Relaxed structures from a DFT study of a Si dangling bond (backed by three O) near the interface of SiO2 on Si(111) (model 2)

They can include metastable forms and reference structures, such as a clean host or a free molecule. Learned potentials proposed many of the starting structures, and made any amorphous part.

A periodic cell (H7O168Si366, net moment 1 μB), relaxed in HSE06:
541
Lattice="11.5491 13.3358 0 -11.5491 13.3358 0 0.6041 -0.0856 30.1759" pbc="T T T"
Si 2.176 3.25 0.81
Si -7.441 13.33 0.757
Si 4.108 13.33 0.759
Si 2.176 16.586 0.809
Si -1.719 3.319 0.947
Si 4.006 6.66 0.855
Si 0.191 6.859 0.92
Si -5.576 9.889 0.86
Si 5.973 9.889 0.859
Si -11.504 13.348 0.874
Si 0.045 13.347 0.875
Si -1.719 16.655 0.947
Si 4.006 19.995 0.854
Si 0.191 20.195 0.92
Si -3.686 6.613 1.028
Si 2.005 9.965 0.998
Si -5.529 16.631 1.005
Si 6.02 16.63 1.006
Si -3.685 19.948 1.028
Si 2.006 23.301 0.998
Si -1.608 9.929 1.084
Si -1.608 23.265 1.083
Si -3.721 13.344 1.161
Si 7.828 13.344 1.161
Si 2.071 5.527 1.546
Si -9.462 12.262 1.49
Si 2.087 12.262 1.491
Si 2.071 18.863 1.546
Si -7.545 8.872 1.647
Si 4.004 8.873 1.647
Si 0.219 2.214 1.66
Si -1.689 5.573 1.653
Si -3.631 8.855 1.714
Si -5.637 12.127 1.705
Si 5.912 12.127 1.705
Si -7.473 15.51 1.683
Si 0.22 15.55 1.66
Si 4.076 15.51 1.684
Si -5.635 18.865 1.72
Si -1.689 18.909 1.653
Si 5.914 18.865 1.72
Si -3.63 22.19 1.713
Si -1.77 12.177 1.779
Si 9.78 12.177 1.779
Si -3.62 15.577 1.86
Si 7.929 15.577 1.86
Si 0.222 8.888 2.088
Si 0.222 22.224 2.088
Si -9.449 12.227 3.922
Si 2.1 12.227 3.923
Si 0.202 2.203 4.03
Si -1.717 5.546 4.03
Si 2.094 5.521 3.957
Si -7.524 8.874 4.022
Si 4.026 8.874 4.022
Si -7.508 15.516 4.042
Si 0.201 15.539 4.03
Si 4.041 15.516 4.042
Si -1.717 18.883 4.03
Si 2.094 18.857 3.957
Si -3.656 8.876 4.071
Si -5.628 12.167 4.058
Si -1.751 12.195 4.114
Si 5.921 12.166 4.059
Si 9.798 12.195 4.114
Si -5.618 18.876 4.066
Si 5.931 18.876 4.066
Si -3.655 22.211 4.07
Si -3.656 15.557 4.171
Si 7.893 15.557 4.171
Si 0.198 8.867 4.349
Si 0.198 22.202 4.349
Si 0.194 4.421 4.819
Si -5.599 7.769 4.83
Si 5.95 7.769 4.83
Si -7.565 11.095 4.814
Si 3.985 11.095 4.814
Si -9.436 14.411 4.817
Si -5.596 14.401 4.845
Si 2.113 14.411 4.817
Si 5.953 14.401 4.846
Si -7.541 17.751 4.813
Si 0.194 17.758 4.82
Si 4.008 17.751 4.813
Si -3.662 4.465 4.854
Si -1.768 7.736 4.91
Si 2.155 7.711 4.869
Si -3.687 11.089 4.858
Si 0.209 11.145 4.878
Si 7.863 11.088 4.858
Si -1.716 14.428 4.865
Si 9.833 14.428 4.866
Si -3.662 17.801 4.854
Si 2.154 21.047 4.869
Si -1.768 21.072 4.911
Si 0.209 24.48 4.878
Si -3.665 4.447 7.206
Si 0.194 4.415 7.181
Si -1.761 7.741 7.248
Si 2.137 7.731 7.212
Si -5.599 7.766 7.191
Si 5.95 7.766 7.19
Si -7.536 11.096 7.176
Si -3.675 11.09 7.201
Si 0.2 11.124 7.219
Si 4.014 11.096 7.176
Si 7.875 11.09 7.201
Si -9.435 14.407 7.185
Si -5.599 14.408 7.197
Si -1.727 14.422 7.215
Si 2.114 14.408 7.186
Si 5.951 14.408 7.197
Si 9.822 14.422 7.215
Si -7.528 17.754 7.179
Si -3.665 17.782 7.206
Si 0.194 17.751 7.182
Si 4.021 17.754 7.18
Si -1.761 21.078 7.248
Si 2.137 21.067 7.213
Si 0.2 24.46 7.22
Si -1.739 3.315 7.969
Si 2.112 3.292 7.971
Si 0.192 6.635 7.97
Si 4.047 6.634 7.995
Si -3.693 6.654 8.018
Si -5.605 9.991 7.967
Si -1.736 9.99 7.965
Si 2.111 9.973 7.965
Si 5.945 9.991 7.966
Si -11.356 13.326 8.02
Si -7.516 13.305 8
Si -3.667 13.31 7.981
Si 0.193 13.326 8.02
Si 4.033 13.306 8
Si 7.883 13.31 7.982
Si -5.593 16.642 7.954
Si 2.112 16.628 7.972
Si 5.956 16.642 7.954
Si -1.739 16.651 7.969
Si -3.693 19.99 8.018
Si 0.193 19.971 7.971
Si 4.047 19.97 7.996
Si -1.735 23.326 7.967
Si 2.111 23.309 7.966
Si -1.739 3.304 10.322
Si 2.118 3.282 10.33
Si 0.192 6.636 10.319
Si 4.031 6.65 10.343
Si -5.589 9.993 10.321
Si -1.734 9.989 10.319
Si 2.115 9.986 10.311
Si 5.961 9.993 10.321
Si -3.674 13.304 10.336
Si 7.876 13.304 10.338
Si -5.588 16.638 10.315
Si -1.739 16.639 10.322
Si 2.118 16.618 10.331
Si 5.961 16.638 10.315
Si 0.192 19.972 10.32
Si 4.031 19.986 10.344
Si -1.734 23.325 10.321
Si 2.115 23.322 10.312
Si -3.691 6.651 10.362
Si -7.506 13.305 10.366
Si 0.185 13.311 10.365
Si 4.044 13.305 10.365
Si 11.734 13.311 10.366
Si -3.691 19.987 10.362
Si 0.181 2.194 11.127
Si -1.746 5.533 11.076
Si 2.113 5.505 11.091
Si -3.661 8.888 11.108
Si 0.196 8.87 11.076
Si 4.039 8.895 11.1
Si 7.888 8.888 11.108
Si -9.437 12.197 11.134
Si -1.753 12.204 11.131
Si 2.113 12.197 11.132
Si 9.797 12.204 11.133
Si -7.495 15.532 11.141
Si -3.663 15.524 11.109
Si 0.181 15.53 11.127
Si 4.054 15.532 11.141
Si 7.886 15.524 11.109
Si 2.113 18.841 11.093
Si -5.617 18.853 11.115
Si -1.746 18.868 11.075
Si 5.932 18.853 11.116
Si 0.196 22.206 11.079
Si 4.039 22.231 11.101
Si -5.583 12.191 11.169
Si 5.966 12.192 11.168
Si -1.753 5.53 13.412
Si 2.107 5.489 13.435
Si 0.212 8.873 13.418
Si 4.043 8.926 13.447
Si 2.106 18.826 13.438
Si -1.754 18.865 13.411
Si 0.213 22.209 13.421
Si 4.042 22.262 13.449
Si 0.179 2.183 13.48
Si -3.647 8.883 13.46
Si 7.902 8.883 13.46
Si -9.443 12.205 13.489
Si -5.574 12.179 13.55
Si -1.766 12.204 13.489
Si 2.106 12.205 13.487
Si 5.976 12.18 13.549
Si 9.785 12.204 13.493
Si -7.473 15.532 13.51
Si -3.655 15.518 13.467
Si 0.178 15.518 13.48
Si 4.075 15.532 13.51
Si 7.894 15.519 13.467
Si -5.645 18.855 13.457
Si 5.905 18.855 13.457
Si 2.15 7.728 14.127
Si 2.15 21.064 14.134
Si 0.153 4.41 14.201
Si -5.598 7.765 14.156
Si -1.705 7.754 14.169
Si 5.951 7.765 14.156
Si 0.162 11.093 14.226
Si -9.417 14.435 14.237
Si 2.132 14.435 14.237
Si 0.153 17.745 14.201
Si -3.694 17.763 14.16
Si 7.855 17.764 14.16
Si -1.706 21.089 14.168
Si 0.164 24.428 14.234
Si 4.002 4.409 14.336
Si -5.547 14.403 14.322
Si -1.741 14.42 14.315
Si 6.002 14.403 14.322
Si 9.808 14.42 14.315
Si 4.002 17.745 14.336
Si -7.536 11.136 14.358
Si -3.64 11.065 14.365
Si 4.013 11.137 14.356
Si 7.91 11.065 14.366
Si 2.204 7.698 16.44
Si 2.203 21.032 16.448
Si 0.112 4.403 16.537
Si -1.633 7.726 16.497
Si -5.584 7.787 16.475
Si 5.964 7.786 16.475
Si 0.111 17.736 16.536
Si -3.742 17.792 16.477
Si 7.807 17.795 16.478
Si -1.635 21.059 16.495
Si 0.152 11.086 16.571
Si -9.402 14.448 16.584
Si 2.147 14.448 16.584
Si 0.154 24.419 16.581
Si 3.974 4.389 16.733
Si -5.477 14.396 16.698
Si -1.746 14.417 16.703
Si 6.072 14.396 16.698
Si 9.802 14.419 16.702
Si 3.975 17.724 16.734
Si -3.596 11 16.761
Si 7.953 11 16.762
Si -7.556 11.185 16.76
Si 3.995 11.186 16.758
Si -3.629 6.7 17.165
Si 2.043 9.891 17.228
Si -3.63 20.032 17.163
Si 2.044 23.223 17.245
Si -1.877 3.379 17.348
Si 0.304 6.609 17.256
Si -5.63 9.971 17.346
Si 5.92 9.971 17.345
Si -1.878 16.711 17.348
Si 0.3 19.941 17.255
Si 1.957 3.296 17.424
Si 4.116 6.659 17.385
Si 0.247 13.323 17.355
Si 11.794 13.326 17.356
Si -5.579 16.649 17.385
Si 1.957 16.631 17.423
Si 5.972 16.649 17.386
Si 4.119 19.994 17.386
Si -1.634 9.84 17.503
Si -7.465 13.5 17.542
Si 4.085 13.5 17.541
Si -1.636 23.172 17.503
Si -3.59 13.203 17.591
Si 7.96 13.205 17.59
O -3.648 6.784 18.796
O 1.676 9.526 18.807
O -3.648 20.111 18.795
O 1.697 22.861 18.827
H -5.464 16.71 18.87
H 6.087 16.711 18.871
O 0.355 0.059 19
O 1.632 3.227 19.044
O -2.156 3.615 18.964
O 4.237 6.828 19.028
O 0.359 13.378 18.999
O 1.632 16.563 19.044
O -2.156 16.945 18.964
O 4.251 20.161 19.029
O -7.375 13.997 19.131
O 4.174 13.993 19.132
Si 0.553 6.67 19.584
Si -5.97 9.769 19.633
Si 5.574 9.759 19.63
Si 0.551 19.999 19.581
Si -1.373 9.121 19.799
Si -1.377 22.452 19.797
O 3.988 9.799 19.947
O -0.568 7.734 20.05
O -7.547 9.82 19.972
O -9.406 11.728 19.981
O 2.132 11.707 20.005
Si -3.289 13.273 19.982
Si 8.258 13.277 19.981
Si -3.939 7.609 20.131
Si 2.408 10.113 20.138
O -2.463 14.628 20.139
O 9.077 14.636 20.141
Si -3.942 20.936 20.129
O -0.561 21.072 20.052
Si 2.429 23.48 20.135
O 0.316 5.194 20.234
O 1.971 7.185 20.2
O -5.356 8.37 20.165
O 6.19 8.361 20.159
O 0.307 18.525 20.234
O 1.977 20.498 20.184
Si -10.364 12.978 20.314
Si 1.181 12.969 20.321
Si -2.035 2.816 20.361
Si 0.826 3.654 20.383
O -2.862 8.794 20.351
O -5.265 10.975 20.446
Si -2.033 16.146 20.361
Si 0.825 16.987 20.382
O -2.864 22.12 20.35
Si 3.492 6.708 20.455
O 6.271 10.962 20.454
Si 3.498 20.034 20.452
O -0.469 2.767 20.732
O -2.419 12.108 20.721
O 9.131 12.118 20.723
Si -7.734 14.025 20.719
Si 3.814 14.021 20.72
O -0.467 16.097 20.733
O -0.676 10.226 20.762
O -0.688 23.563 20.756
O 3.542 5.151 20.874
O -4.655 13.416 20.86
O 6.887 13.409 20.854
O -9.344 14.103 20.853
O 2.203 14.095 20.851
O 3.553 18.48 20.876
O -3.946 6.465 21.25
O -3.95 19.793 21.25
O 4.403 12.646 21.335
O -7.142 12.65 21.333
Si -5.594 12.219 21.412
Si 5.95 12.214 21.413
H 1.939 22.965 21.407
Si -1.112 11.586 21.519
Si 10.438 11.589 21.515
O 0.098 12.649 21.459
O -2.978 16.765 21.508
O 8.57 16.773 21.508
O 0.108 25.977 21.453
O 1.804 3.417 21.647
O -7.088 15.202 21.625
O 4.458 15.199 21.626
O 1.805 16.751 21.645
O 4.086 7.486 21.741
O 4.083 20.819 21.738
Si 2.831 4.527 22.185
Si 2.833 17.859 22.185
O 1.868 5.67 22.849
Si -3.963 6.463 22.85
O 1.869 19.004 22.845
Si -3.963 19.796 22.85
O -6.477 9.493 23.023
O 5.075 9.493 23.025
O -5.304 11.87 22.951
O 6.245 11.871 22.952
O 6.488 16.044 23.048
Si -3.623 16.788 22.993
Si 7.924 16.791 22.993
Si 4.823 7.898 23.11
O -1.316 11.3 23.086
O 10.237 11.302 23.083
Si -6.675 15.873 23.052
Si 4.874 15.869 23.053
O -5.061 16.044 23.051
O 3.994 17.249 23.133
O -7.553 17.254 23.129
Si 4.821 21.234 23.106
O -5.316 7.166 23.348
O -2.629 7.231 23.304
O -2.628 20.566 23.3
O 6.234 7.165 23.35
O -3.926 18.306 23.424
O 7.619 18.308 23.423
O -0.514 4.557 23.664
O -0.513 17.891 23.663
Si 0.671 5.642 23.933
Si -5.65 10.595 23.869
Si 5.901 10.596 23.871
Si 0.672 18.976 23.93
O -2.511 16.201 24.033
O 9.036 16.204 24.033
O -0.106 7.071 24.141
O -0.105 20.406 24.136
O -4.229 9.961 24.284
O 7.322 9.962 24.283
O 3.933 7.538 24.418
O -7.055 15.043 24.389
O 4.497 15.039 24.39
O 3.932 20.874 24.416
Si -1.656 7.405 24.564
Si -0.862 11.576 24.614
Si -1.655 20.74 24.56
Si -0.859 24.912 24.611
O 0.024 2.246 24.716
Si -1.1 3.393 24.651
O 0.026 15.581 24.716
Si -1.098 16.727 24.651
O -0.192 13.032 24.782
O 11.358 13.033 24.781
O -1.955 8.875 25.14
O -6.569 11.054 25.109
O 4.982 11.053 25.111
O -1.953 22.21 25.136
O 0.245 10.516 25.156
O 0.247 23.852 25.154
O 1.449 5.126 25.255
O -9.309 14.144 25.286
O 2.241 14.141 25.286
O 1.451 18.463 25.252
Si 0.624 0.938 25.435
Si -3.097 9.982 25.42
Si 8.454 9.982 25.419
Si 0.625 14.272 25.435
O -2.252 11.372 25.454
O 9.3 11.371 25.452
O -2.111 6.398 25.738
O -2.11 19.733 25.735
Si -7.857 14.72 25.76
Si 3.693 14.717 25.76
Si 3.912 7.536 26.036
Si 3.913 20.872 26.034
O -1.321 3.982 26.162
O 2.579 10.787 26.241
O -1.319 17.318 26.161
O 2.58 24.123 26.241
Si -7.39 10.539 26.407
Si 4.159 10.539 26.408
O 2.415 7.186 26.533
O 2.416 20.522 26.532
O -7.161 8.961 26.604
O 4.387 8.961 26.607
Si 1.022 10.547 26.576
Si 1.023 23.883 26.576
Si 1.587 5.813 26.704
O 4.909 6.448 26.683
O -6.939 13.722 26.654
O 4.61 13.72 26.655
O -8.11 16.01 26.704
O 3.44 16.009 26.703
Si 1.587 19.149 26.702
O 4.909 19.784 26.681
Si -1.377 5.462 26.818
O -3.95 9.737 26.776
O 7.603 9.737 26.774
Si -1.376 18.798 26.816
O 0.329 1.016 27.021
O 0.33 14.351 27.022
O 0.075 6.054 27.189
O 0.076 19.391 27.187
O 0.756 9.201 27.45
O 0.756 22.537 27.449
O 0.466 11.774 27.453
O 0.465 25.11 27.451
O -4.586 12.793 27.598
O 6.963 12.791 27.599
O 2.348 4.836 27.715
O -6.806 11.341 27.675
O 4.742 11.34 27.677
O -1.817 13.091 27.689
O 9.731 13.091 27.688
O 2.349 18.172 27.712
Si -6.213 12.842 27.808
Si 5.336 12.841 27.809
Si -0.217 13.148 27.944
Si 11.331 13.148 27.944
Si 3.411 3.653 27.978
Si 3.412 16.989 27.976
Si 5.317 5.885 28.14
Si 5.317 19.221 28.138
O -2.198 5.527 28.208
O -6.664 17.656 28.176
O 4.885 17.656 28.174
O -2.198 18.863 28.205
O -4.654 6.1 28.309
O -4.654 19.435 28.311
Si -3.675 9.597 28.36
Si 7.876 9.596 28.359
Si -3.171 12.563 28.384
Si 8.378 12.562 28.384
O -2.909 8.162 28.495
O -2.908 21.497 28.495
O -2.916 10.985 28.746
O 8.634 10.985 28.746
Si -3.233 6.6 28.896
Si -3.232 19.936 28.896
H -1.698 3.773 29.024
Si 0.794 8.953 29.048
H -1.697 17.109 29.023
Si 0.794 22.289 29.048
O 2.943 2.939 29.349
O -6.602 13.366 29.293
O 4.947 13.366 29.294
O 2.944 16.276 29.348
O 4.587 6.644 29.372
O -4.946 9.574 29.376
O 6.604 9.574 29.375
O 4.587 19.979 29.371
O -1.155 3.122 29.48
O 0.789 7.384 29.531
O 0.257 13.374 29.458
O 11.805 13.373 29.458
O -1.154 16.457 29.48
O 0.789 20.72 29.531
O 2.175 9.643 29.586
O 2.176 22.978 29.585
O -0.519 9.687 29.679
O -3.287 13.437 29.719
O 8.262 13.437 29.719
H -4.815 16.509 29.697
H 6.733 16.509 29.698
O -0.518 23.023 29.678
